Relaxed structures from a DFT study of Al on Ir's site at the 1/2⟨110⟩ 60° dislocation in Ir (Fm-3m)

They can include metastable forms and reference structures, such as a clean host or a free molecule. Learned potentials proposed many of the starting structures, and made any amorphous part.

The defect in the dipole's cell (AlIr629), relaxed in PBEsol with the first 417 atoms held:
630
Lattice="41.2196 0 -0.6772 1.2199 26.5685 0.7014 0 0 8.1259" pbc="T T T"
Ir 34.02 0.874 -0.262
Ir 29.19 1.041 -0.292
Ir 24.336 1.26 -0.314
Ir 38.848 0.854 -0.192
Ir 35.643 3.057 -0.193
Ir 30.854 3.17 -0.224
Ir 26.027 3.374 -0.24
Ir 32.51 5.323 -0.163
Ir 27.737 5.492 -0.171
Ir 22.82 5.698 -0.175
Ir 40.429 3.069 -0.131
Ir 37.247 5.254 -0.142
Ir 24.94 7.872 -0.109
Ir 20.484 8.04 -0.073
Ir 26.536 10.019 -0.053
Ir 16.011 7.983 0.024
Ir 21.998 10.23 -0.01
Ir 23.564 12.403 0.025
Ir 17.475 10.246 0.074
Ir 19.005 12.484 0.07
Ir 15.953 14.682 0.139
Ir 20.551 14.695 0.09
Ir 22.118 16.889 0.12
Ir 12.946 10.178 0.213
Ir 14.444 12.432 0.158
Ir 11.351 14.57 0.23
Ir 23.715 19.074 0.159
Ir 25.382 21.24 0.206
Ir 11.497 7.925 0.259
Ir 9.859 12.287 0.304
Ir 27.056 23.379 0.269
Ir 28.732 25.497 0.338
Ir 23.893 25.694 0.313
Ir 8.376 9.992 0.387
Ir 5.27 12.09 0.448
Ir 6.76 14.384 0.36
Ir 2.274 7.549 0.544
Ir 6.922 7.704 0.468
Ir 3.773 9.811 0.503
Ir 2.463 0.949 0.604
Ir 3.997 3.19 0.607
Ir 0.762 5.301 0.563
Ir 5.506 5.436 0.586
Ir 7.292 1.122 0.678
Ir 8.803 3.365 0.669
Ir 10.305 5.602 0.677
Ir 12.145 1.304 0.775
Ir 17.028 1.386 0.948
Ir 13.699 3.519 0.879
Ir 21.9 1.357 1.022
Ir 18.641 3.585 1.041
Ir 36.431 0.846 1.119
Ir 31.609 0.943 1.074
Ir 26.766 1.15 1.052
Ir 33.252 3.097 1.143
Ir 28.447 3.265 1.122
Ir 23.597 3.489 1.104
Ir 15.245 5.711 1.092
Ir 38.034 3.048 1.187
Ir 34.88 5.274 1.2
Ir 39.614 5.263 1.228
Ir 30.131 5.398 1.186
Ir 25.317 5.599 1.183
Ir 20.22 5.746 1.175
Ir 27.206 7.746 1.238
Ir 18.258 8.008 1.315
Ir 22.705 7.995 1.259
Ir 24.265 10.141 1.319
Ir 2.131 25.277 1.271
Ir 19.733 10.259 1.379
Ir 21.284 12.469 1.398
Ir 22.851 14.649 1.43
Ir 5.482 23.209 1.39
Ir 6.988 25.452 1.382
Ir 13.752 7.978 1.495
Ir 15.216 10.219 1.49
Ir 16.726 12.467 1.462
Ir 13.652 14.636 1.533
Ir 18.251 14.704 1.465
Ir 24.428 16.827 1.468
Ir 15.171 16.891 1.512
Ir 19.802 16.921 1.481
Ir 12.038 19.034 1.535
Ir 16.707 19.131 1.51
Ir 21.382 19.122 1.511
Ir 8.789 21.141 1.481
Ir 13.537 21.285 1.504
Ir 18.272 21.353 1.531
Ir 10.291 23.387 1.456
Ir 15.081 23.522 1.514
Ir 11.82 25.629 1.454
Ir 12.154 12.372 1.579
Ir 9.054 14.484 1.645
Ir 10.546 16.768 1.584
Ir 7.398 18.868 1.626
Ir 23.007 21.306 1.554
Ir 24.653 23.467 1.613
Ir 19.867 23.557 1.579
Ir 16.652 25.742 1.564
Ir 21.483 25.749 1.647
Ir 9.222 7.81 1.74
Ir 10.664 10.097 1.656
Ir 7.565 12.187 1.735
Ir 5.95 16.577 1.71
Ir 26.309 25.604 1.682
Ir 6.079 9.893 1.807
Ir 0.049 0.886 1.904
Ir 1.602 3.119 1.934
Ir 3.131 5.362 1.928
Ir 4.603 7.618 1.871
Ir 4.875 1.031 1.997
Ir 6.399 3.274 1.99
Ir 7.892 5.521 1.958
Ir 9.719 1.218 2.072
Ir 11.224 3.461 2.081
Ir 14.583 1.353 2.225
Ir 19.468 1.397 2.347
Ir 16.165 3.555 2.34
Ir 12.782 5.647 2.277
Ir 34.02 0.874 2.447
Ir 29.19 1.041 2.416
Ir 24.336 1.26 2.395
Ir 21.138 3.581 2.435
Ir 38.848 0.854 2.517
Ir 35.643 3.057 2.515
Ir 30.854 3.17 2.485
Ir 26.027 3.374 2.469
Ir 32.51 5.323 2.546
Ir 27.737 5.492 2.538
Ir 17.706 5.741 2.507
Ir 22.82 5.698 2.534
Ir 40.429 3.069 2.577
Ir 37.247 5.254 2.567
Ir 24.94 7.872 2.6
Ir 20.484 8.04 2.636
Ir 16.011 7.983 2.732
Ir 26.536 10.019 2.656
Ir 21.998 10.23 2.698
Ir 23.564 12.403 2.733
Ir 4.559 25.355 2.693
Ir 17.475 10.246 2.783
Ir 19.005 12.484 2.778
Ir 15.953 14.682 2.848
Ir 20.551 14.695 2.799
Ir 17.486 16.921 2.847
Ir 22.118 16.889 2.828
Ir 6.395 21.055 2.807
Ir 11.166 21.22 2.848
Ir 7.888 23.301 2.78
Ir 12.688 23.464 2.837
Ir 9.407 25.544 2.772
Ir 12.946 10.178 2.922
Ir 14.444 12.432 2.867
Ir 11.351 14.57 2.938
Ir 12.857 16.839 2.896
Ir 9.711 18.96 2.923
Ir 14.371 19.093 2.871
Ir 19.045 19.142 2.863
Ir 23.715 19.074 2.867
Ir 25.382 21.24 2.915
Ir 15.905 21.333 2.87
Ir 20.639 21.343 2.898
Ir 17.475 23.554 2.904
Ir 14.233 25.7 2.857
Ir 11.497 7.925 2.968
Ir 9.859 12.287 3.013
Ir 8.244 16.68 2.993
Ir 27.056 23.379 2.977
Ir 22.258 23.529 2.953
Ir 28.732 25.497 3.046
Ir 23.893 25.694 3.022
Ir 19.07 25.762 2.969
Ir 8.376 9.992 3.096
Ir 6.76 14.384 3.069
Ir 6.922 7.704 3.177
Ir 3.773 9.811 3.212
Ir 5.27 12.09 3.156
Ir 2.463 0.949 3.312
Ir 3.997 3.19 3.316
Ir 0.762 5.301 3.272
Ir 5.506 5.436 3.295
Ir 2.274 7.549 3.253
Ir 7.292 1.122 3.386
Ir 8.803 3.365 3.377
Ir 10.305 5.602 3.386
Ir 12.145 1.304 3.484
Ir 13.699 3.519 3.587
Ir 17.028 1.386 3.657
Ir 21.9 1.357 3.731
Ir 18.641 3.585 3.749
Ir 36.431 0.846 3.828
Ir 31.609 0.943 3.783
Ir 26.766 1.15 3.761
Ir 28.447 3.265 3.831
Ir 23.597 3.489 3.813
Ir 15.245 5.711 3.801
Ir 38.034 3.048 3.895
Ir 33.252 3.097 3.852
Ir 34.88 5.274 3.908
Ir 39.614 5.263 3.937
Ir 30.131 5.398 3.894
Ir 25.317 5.599 3.892
Ir 20.22 5.746 3.883
Ir 27.206 7.746 3.947
Ir 18.258 8.008 4.023
Ir 22.705 7.995 3.968
Ir 24.265 10.141 4.028
Ir 2.131 25.277 3.98
Ir 19.733 10.259 4.088
Ir 21.284 12.469 4.106
Ir 22.851 14.649 4.139
Ir 5.482 23.209 4.098
Ir 6.988 25.452 4.091
Ir 13.752 7.978 4.203
Ir 15.216 10.219 4.199
Ir 16.726 12.467 4.17
Ir 13.652 14.636 4.241
Ir 18.251 14.704 4.174
Ir 24.428 16.827 4.177
Ir 15.171 16.891 4.221
Ir 19.802 16.921 4.19
Ir 12.038 19.034 4.244
Ir 16.707 19.132 4.218
Ir 21.382 19.122 4.219
Ir 8.789 21.141 4.19
Ir 13.537 21.285 4.213
Ir 18.272 21.353 4.239
Ir 10.291 23.387 4.164
Ir 15.081 23.522 4.222
Ir 11.82 25.629 4.163
Ir 12.154 12.372 4.288
Ir 10.546 16.768 4.292
Ir 7.398 18.868 4.335
Ir 23.007 21.306 4.263
Ir 24.653 23.467 4.322
Ir 19.867 23.557 4.287
Ir 16.652 25.742 4.273
Ir 9.222 7.81 4.449
Ir 10.664 10.097 4.365
Ir 7.565 12.187 4.444
Ir 9.054 14.484 4.353
Ir 5.95 16.577 4.419
Ir 26.309 25.604 4.39
Ir 21.483 25.749 4.355
Ir 6.079 9.893 4.516
Ir 0.049 0.886 4.613
Ir 1.602 3.119 4.642
Ir 3.131 5.362 4.637
Ir 4.603 7.618 4.579
Ir 4.875 1.031 4.705
Ir 6.399 3.274 4.699
Ir 7.892 5.521 4.667
Ir 9.719 1.218 4.78
Ir 11.224 3.461 4.79
Ir 14.583 1.353 4.933
Ir 16.165 3.555 5.048
Ir 12.782 5.647 4.985
Ir 29.19 1.041 5.125
Ir 24.336 1.26 5.103
Ir 19.468 1.397 5.056
Ir 21.138 3.581 5.144
Ir 34.02 0.874 5.156
Ir 38.848 0.854 5.226
Ir 35.643 3.057 5.224
Ir 30.854 3.17 5.194
Ir 26.027 3.374 5.178
Ir 27.737 5.492 5.246
Ir 17.706 5.741 5.216
Ir 22.82 5.698 5.243
Ir 40.429 3.069 5.286
Ir 32.51 5.323 5.254
Ir 37.247 5.254 5.275
Ir 24.94 7.872 5.308
Ir 20.484 8.04 5.344
Ir 16.011 7.983 5.441
Ir 26.536 10.019 5.365
Ir 21.998 10.23 5.407
Ir 23.564 12.403 5.442
Ir 4.559 25.355 5.402
Ir 17.475 10.246 5.492
Ir 19.005 12.484 5.487
Ir 20.551 14.695 5.508
Ir 22.118 16.889 5.537
Ir 6.395 21.055 5.516
Ir 7.888 23.301 5.489
Ir 12.688 23.464 5.546
Ir 9.407 25.544 5.481
Ir 12.946 10.178 5.63
Ir 14.444 12.432 5.576
Ir 11.351 14.57 5.647
Ir 15.953 14.682 5.556
Ir 12.857 16.839 5.605
Ir 17.486 16.921 5.556
Ir 9.711 18.96 5.631
Ir 14.371 19.093 5.58
Ir 19.045 19.142 5.572
Ir 23.715 19.074 5.576
Ir 11.166 21.22 5.557
Ir 25.382 21.24 5.623
Ir 15.905 21.333 5.579
Ir 20.639 21.343 5.607
Ir 17.475 23.554 5.613
Ir 14.233 25.7 5.565
Ir 11.497 7.925 5.676
Ir 9.859 12.287 5.722
Ir 8.244 16.68 5.702
Ir 27.056 23.379 5.686
Ir 22.258 23.529 5.662
Ir 23.893 25.694 5.73
Ir 19.07 25.762 5.678
Ir 8.376 9.992 5.804
Ir 6.76 14.384 5.778
Ir 28.732 25.497 5.755
Ir 6.922 7.704 5.885
Ir 3.773 9.811 5.921
Ir 5.27 12.09 5.865
Ir 2.463 0.949 6.021
Ir 3.997 3.19 6.024
Ir 0.762 5.301 5.981
Ir 5.506 5.436 6.003
Ir 2.274 7.549 5.961
Ir 7.292 1.122 6.095
Ir 8.803 3.365 6.086
Ir 10.305 5.602 6.094
Ir 12.145 1.304 6.192
Ir 13.699 3.519 6.296
Ir 17.028 1.386 6.366
Ir 21.9 1.357 6.439
Ir 36.431 0.846 6.537
Ir 31.609 0.943 6.492
Ir 26.766 1.15 6.47
Ir 28.447 3.265 6.539
Ir 23.597 3.489 6.521
Ir 18.641 3.585 6.458
Ir 15.245 5.711 6.509
Ir 38.034 3.048 6.604
Ir 33.252 3.097 6.561
Ir 34.88 5.274 6.617
Ir 39.614 5.263 6.645
Ir 30.131 5.398 6.603
Ir 25.317 5.599 6.6
Ir 20.22 5.746 6.592
Ir 27.206 7.746 6.655
Ir 18.258 8.008 6.732
Ir 22.705 7.995 6.677
Ir 24.265 10.141 6.737
Ir 2.131 25.277 6.689
Ir 19.733 10.259 6.796
Ir 21.284 12.469 6.815
Ir 22.851 14.649 6.848
Ir 5.482 23.209 6.807
Ir 6.988 25.452 6.799
Ir 13.752 7.978 6.912
Ir 15.216 10.219 6.908
Ir 16.726 12.467 6.879
Ir 18.251 14.704 6.882
Ir 24.428 16.827 6.886
Ir 15.171 16.891 6.929
Ir 19.802 16.921 6.899
Ir 16.707 19.132 6.927
Ir 21.382 19.122 6.928
Ir 8.789 21.141 6.899
Ir 13.537 21.285 6.922
Ir 18.272 21.353 6.948
Ir 10.291 23.387 6.873
Ir 15.081 23.522 6.931
Ir 11.82 25.629 6.871
Ir 12.154 12.372 6.997
Ir 13.652 14.636 6.95
Ir 10.546 16.768 7.001
Ir 7.398 18.868 7.043
Ir 12.038 19.034 6.952
Ir 23.007 21.306 6.971
Ir 24.653 23.467 7.03
Ir 19.867 23.557 6.996
Ir 16.652 25.742 6.982
Ir 10.664 10.097 7.074
Ir 9.054 14.484 7.062
Ir 5.95 16.577 7.128
Ir 26.309 25.604 7.099
Ir 21.483 25.749 7.064
Ir 9.222 7.81 7.158
Ir 6.079 9.893 7.224
Ir 7.565 12.187 7.153
Ir 0.049 0.886 7.322
Ir 3.131 5.362 7.346
Ir 4.603 7.618 7.288
Ir 4.875 1.031 7.414
Ir 1.602 3.119 7.351
Ir 6.399 3.274 7.407
Ir 7.892 5.521 7.376
Ir 9.719 1.218 7.489
Ir 11.224 3.461 7.498
Ir 14.583 1.353 7.642
Ir 12.782 5.647 7.694
Ir 19.468 1.397 7.765
Ir 16.165 3.555 7.757
Ir 21.138 3.581 7.852
Ir 17.706 5.741 7.925
Ir 4.559 25.355 8.11
Ir 6.395 21.055 8.225
Ir 7.888 23.301 8.198
Ir 9.407 25.544 8.19
Ir 12.857 16.839 8.313
Ir 17.486 16.921 8.265
Ir 9.711 18.96 8.34
Ir 14.371 19.093 8.289
Ir 19.045 19.142 8.28
Ir 11.166 21.22 8.266
Ir 15.905 21.333 8.287
Ir 20.639 21.343 8.316
Ir 12.688 23.464 8.254
Ir 17.475 23.554 8.321
Ir 14.233 25.7 8.274
Ir 8.244 16.68 8.411
Ir 22.258 23.529 8.371
Ir 19.07 25.762 8.387
Ir 34.148 7.499 -0.119
Ir 38.822 7.468 -0.116
Ir 29.503 7.642 -0.119
Ir 35.734 9.697 -0.085
Ir 40.366 9.703 -0.112
Ir 31.117 9.816 -0.073
Ir 37.29 11.904 -0.065
Ir 38.816 14.138 -0.054
Ir 40.333 16.381 -0.074
Ir 41.802 18.627 -0.055
Ir 32.69 11.975 -0.034
Ir 28.118 12.182 -0.007
Ir 34.271 14.159 0.002
Ir 29.711 14.35 0.036
Al 35.821 16.353 0.028
Ir 25.146 14.571 0.064
Ir 31.292 16.506 0.082
Ir 26.729 16.74 0.108
Ir 32.866 18.641 0.141
Ir 37.309 18.582 0.091
Ir 28.342 18.902 0.158
Ir 35.237 20.87 0.217
Ir 30.179 21.047 0.211
Ir 40.236 20.884 0.267
Ir 36.835 23.018 0.34
Ir 31.899 23.157 0.287
Ir 3.662 16.477 0.446
Ir 38.464 25.214 0.426
Ir 33.595 25.281 0.365
Ir 2.169 14.211 0.516
Ir 41.78 23.074 0.462
Ir 0.67 11.953 0.552
Ir 36.483 7.469 1.238
Ir 41.159 7.497 1.234
Ir 31.818 7.558 1.234
Ir 33.421 9.734 1.277
Ir 38.051 9.68 1.257
Ir 28.818 9.904 1.289
Ir 34.993 11.926 1.307
Ir 39.587 11.916 1.264
Ir 30.4 12.074 1.335
Ir 36.54 14.134 1.323
Ir 41.098 14.163 1.255
Ir 38.058 16.355 1.322
Ir 3.973 20.985 1.345
Ir 25.841 12.299 1.363
Ir 31.988 14.239 1.374
Ir 27.432 14.465 1.405
Ir 33.57 16.403 1.407
Ir 39.548 18.621 1.398
Ir 29.013 16.631 1.451
Ir 35.08 18.587 1.483
Ir 30.62 18.783 1.507
Ir 26.037 19 1.514
Ir 32.645 20.934 1.567
Ir 37.773 20.857 1.588
Ir 27.77 21.151 1.565
Ir 29.472 23.273 1.631
Ir 39.318 23.041 1.738
Ir 34.341 23.052 1.658
Ir 36.028 25.219 1.744
Ir 31.16 25.385 1.703
Ir 4.465 14.287 1.794
Ir 40.909 25.242 1.844
Ir 1.461 9.747 1.895
Ir 2.971 12.012 1.86
Ir 1.384 16.411 1.885
Ir 2.837 18.654 1.852
Ir 1.476 20.937 2.418
Ir 34.148 7.499 2.59
Ir 38.821 7.469 2.595
Ir 29.502 7.641 2.589
Ir 35.732 9.69 2.622
Ir 40.367 9.702 2.597
Ir 31.114 9.81 2.637
Ir 37.293 11.894 2.643
Ir 40.339 16.379 2.63
Ir 32.694 11.984 2.674
Ir 28.118 12.181 2.702
Ir 38.816 14.137 2.656
Ir 34.269 14.164 2.709
Ir 29.71 14.348 2.744
Ir 35.82 16.354 2.725
Ir 41.805 18.631 2.652
Ir 3.045 23.114 2.666
Ir 25.147 14.571 2.773
Ir 31.284 16.509 2.791
Ir 26.73 16.74 2.818
Ir 37.304 18.568 2.788
Ir 32.858 18.644 2.856
Ir 28.341 18.903 2.867
Ir 35.234 20.886 2.934
Ir 30.179 21.048 2.92
Ir 40.235 20.88 2.979
Ir 36.839 23.022 3.049
Ir 31.899 23.157 2.995
Ir 5.105 18.754 3.079
Ir 38.464 25.215 3.134
Ir 33.595 25.281 3.073
Ir 2.17 14.211 3.224
Ir 3.661 16.477 3.156
Ir 41.776 23.073 3.171
Ir 0.67 11.953 3.26
Ir 36.484 7.468 3.946
Ir 41.159 7.497 3.943
Ir 31.818 7.558 3.943
Ir 33.421 9.737 3.984
Ir 38.048 9.693 3.966
Ir 28.818 9.905 3.998
Ir 34.994 11.928 4.016
Ir 39.593 11.915 3.972
Ir 30.402 12.074 4.043
Ir 36.545 14.129 4.042
Ir 41.101 14.157 3.962
Ir 38.077 16.353 4.048
Ir 25.841 12.3 4.071
Ir 31.988 14.243 4.084
Ir 27.432 14.467 4.115
Ir 33.56 16.409 4.123
Ir 39.544 18.612 4.105
Ir 3.972 20.984 4.054
Ir 29.029 16.629 4.161
Ir 35.084 18.579 4.184
Ir 30.617 18.788 4.218
Ir 26.037 19.001 4.222
Ir 32.649 20.94 4.276
Ir 37.764 20.853 4.291
Ir 27.771 21.152 4.273
Ir 29.472 23.273 4.34
Ir 34.35 23.05 4.366
Ir 39.314 23.04 4.446
Ir 31.16 25.385 4.412
Ir 4.465 14.287 4.503
Ir 36.027 25.219 4.453
Ir 1.461 9.748 4.604
Ir 2.971 12.011 4.568
Ir 1.369 16.411 4.596
Ir 2.838 18.651 4.559
Ir 40.906 25.241 4.553
Ir 1.476 20.937 5.125
Ir 34.148 7.499 5.299
Ir 38.821 7.47 5.299
Ir 29.502 7.641 5.297
Ir 35.733 9.69 5.332
Ir 40.367 9.702 5.305
Ir 31.114 9.81 5.344
Ir 37.295 11.891 5.346
Ir 40.343 16.377 5.34
Ir 32.694 11.985 5.387
Ir 28.118 12.182 5.411
Ir 38.82 14.135 5.36
Ir 34.268 14.165 5.424
Ir 41.802 18.632 5.364
Ir 3.046 23.114 5.375
Ir 29.709 14.348 5.455
Ir 25.146 14.571 5.482
Ir 35.823 16.354 5.456
Ir 31.287 16.509 5.503
Ir 26.73 16.74 5.523
Ir 37.301 18.575 5.519
Ir 32.867 18.642 5.556
Ir 28.34 18.903 5.576
Ir 35.214 20.881 5.643
Ir 30.18 21.047 5.629
Ir 40.235 20.883 5.686
Ir 31.899 23.157 5.703
Ir 5.104 18.754 5.788
Ir 36.831 23.018 5.755
Ir 38.459 25.213 5.843
Ir 33.594 25.281 5.783
Ir 2.17 14.211 5.933
Ir 3.66 16.476 5.861
Ir 41.779 23.073 5.88
Ir 0.67 11.953 5.971
Ir 36.483 7.469 6.656
Ir 41.158 7.497 6.652
Ir 31.818 7.557 6.651
Ir 33.421 9.734 6.691
Ir 38.051 9.68 6.677
Ir 28.818 9.905 6.707
Ir 34.993 11.926 6.726
Ir 39.588 11.916 6.682
Ir 36.546 14.115 6.743
Ir 41.099 14.162 6.672
Ir 30.4 12.074 6.75
Ir 25.841 12.299 6.78
Ir 31.988 14.24 6.795
Ir 27.431 14.465 6.823
Ir 33.574 16.402 6.848
Ir 38.064 16.355 6.764
Ir 39.546 18.619 6.814
Ir 3.973 20.984 6.763
Ir 29.013 16.632 6.87
Ir 35.092 18.566 6.913
Ir 30.622 18.783 6.924
Ir 26.037 19 6.931
Ir 32.646 20.934 6.984
Ir 37.768 20.863 6.996
Ir 27.771 21.152 6.982
Ir 29.472 23.273 7.048
Ir 34.34 23.052 7.079
Ir 31.16 25.385 7.121
Ir 4.464 14.288 7.211
Ir 39.318 23.042 7.156
Ir 36.026 25.218 7.162
Ir 1.461 9.747 7.312
Ir 2.971 12.012 7.277
Ir 1.384 16.412 7.305
Ir 2.838 18.653 7.268
Ir 40.908 25.241 7.261
Ir 1.476 20.935 7.835
Ir 3.046 23.114 8.083
Ir 5.104 18.754 8.496
